Relaxed structures from a DFT study of the aqueous oxidation of the Si-H bond of Si-H at a corner of a ten-atom cage cut from silicon and capped with H, as on a (111) face (a cluster model of silicon) by H2O2; 3 further explicit waters

They can include metastable forms and fragments. Learned potentials proposed many of the starting structures.

The reactants' complex (24 H, 5 O and 10 Si atoms, singlet), relaxed in B3LYP-D4 in a continuum of water:
39
pbc="F F F"
Si -2.468 3.527 -0.595
Si -1.808 1.647 -1.835
Si -2.749 -0.301 -0.927
Si -2.144 -0.512 1.331
Si -2.805 1.389 2.537
Si -1.77 3.292 1.634
Si 0.563 3.035 1.717
Si 1.215 1.144 0.485
H 2.698 1.001 0.542
Si 0.529 1.465 -1.738
Si 0.188 -0.74 1.434
O 3.78 -2.167 0.856
O 4.051 -3.567 0.627
O 0.861 -2.737 -2.043
O 1.599 -4.502 -0.008
O 3.334 -1.517 -1.711
H -3.95 3.675 -0.642
H -1.867 4.752 -1.193
H -2.24 1.801 -3.255
H -4.231 -0.277 -1.073
H -2.234 -1.483 -1.677
H -2.791 -1.727 1.908
H -2.42 1.229 3.967
H -4.285 1.545 2.477
H -2.17 4.5 2.414
H 0.996 2.893 3.136
H 1.219 4.252 1.162
H 1.151 2.714 -2.261
H 0.986 0.338 -2.596
H 0.626 -0.874 2.852
H 0.584 -1.976 0.713
H 0.71 -3.133 -2.916
H 1.279 -3.899 -0.718
H 2.427 -1.856 -1.886
H 0.062 -2.214 -1.863
H 0.977 -4.372 0.724
H 3.143 -3.94 0.442
H 3.645 -1.825 -0.072
H 3.31 -0.579 -1.95

The products' complex (24 H, 5 O and 10 Si atoms, singlet), relaxed in B3LYP-D4 in a continuum of water:
39
pbc="F F F"
Si -0.829 -0.547 -3.743
Si 0.328 1.466 -3.403
Si 2.633 1.03 -3.333
Si 3.11 -0.453 -1.577
Si 1.941 -2.458 -1.924
Si -0.366 -2.03 -1.984
Si -1.024 -1.072 0.057
Si 0.137 0.945 0.417
H -1.25 1.761 2.057
Si -0.344 2.41 -1.361
Si 2.442 0.505 0.46
O -0.269 1.631 1.89
O -1.17 -1.739 4.119
O -3.492 -0.601 3.246
O 0.614 0.333 4.143
O -2.867 1.866 2.322
H -2.293 -0.283 -3.809
H -0.414 -1.156 -5.037
H 0.03 2.413 -4.517
H 3.384 2.302 -3.138
H 3.072 0.433 -4.625
H 4.576 -0.726 -1.535
H 2.249 -3.418 -0.828
H 2.375 -3.076 -3.208
H -1.107 -3.308 -2.197
H -0.738 -2.03 1.161
H -2.491 -0.819 0.042
H 0.36 3.706 -1.149
H -1.808 2.692 -1.396
H 3.194 1.77 0.694
H 2.754 -0.423 1.584
H 0.34 0.845 3.344
H -0.885 -2.345 3.419
H -4.097 -0.582 4.002
H -2.661 -1.024 3.587
H 1.523 0.051 3.957
H -0.484 -1.023 4.128
H -3.139 0.969 2.654
H -3.338 1.982 1.483

An intermediate (24 H, 5 O and 10 Si atoms, singlet), relaxed in B3LYP-D4 in a continuum of water:
39
pbc="F F F"
Si 1.973 1.692 -1.157
Si 2.335 1.462 1.148
Si 3.981 -0.164 1.528
Si 3.188 -2.207 0.697
Si 3.081 -1.957 -1.63
Si 1.414 -0.378 -2.106
Si -0.647 -1.111 -1.246
Si -0.768 -0.911 1.102
H -1.716 -1.751 1.904
Si 0.347 0.822 2.229
Si 1.012 -2.578 1.514
O -2.366 0.263 0.758
O -3.057 0.622 1.987
O -4.445 -0.083 -0.862
O -2.086 2.597 -0.453
O -3.948 2.085 -2.012
H 3.186 2.253 -1.819
H 0.861 2.66 -1.397
H 2.788 2.776 1.697
H 4.239 -0.255 2.994
H 5.266 0.227 0.878
H 4.162 -3.29 1.034
H 2.724 -3.247 -2.287
H 4.389 -1.519 -2.197
H 1.279 -0.212 -3.585
H -0.797 -2.556 -1.592
H -1.712 -0.39 -1.998
H -0.473 2.053 2.415
H 0.729 0.359 3.597
H 0.628 -3.93 0.984
H 1.182 -2.81 2.989
H -3.405 -0.235 2.293
H -2.101 1.726 0.05
H -4.679 2.717 -1.895
H -4.326 -0.853 -1.441
H -1.217 2.646 -0.882
H -3.649 -0.074 -0.251
H -3.13 2.394 -1.393
H -4.239 1.159 -1.596
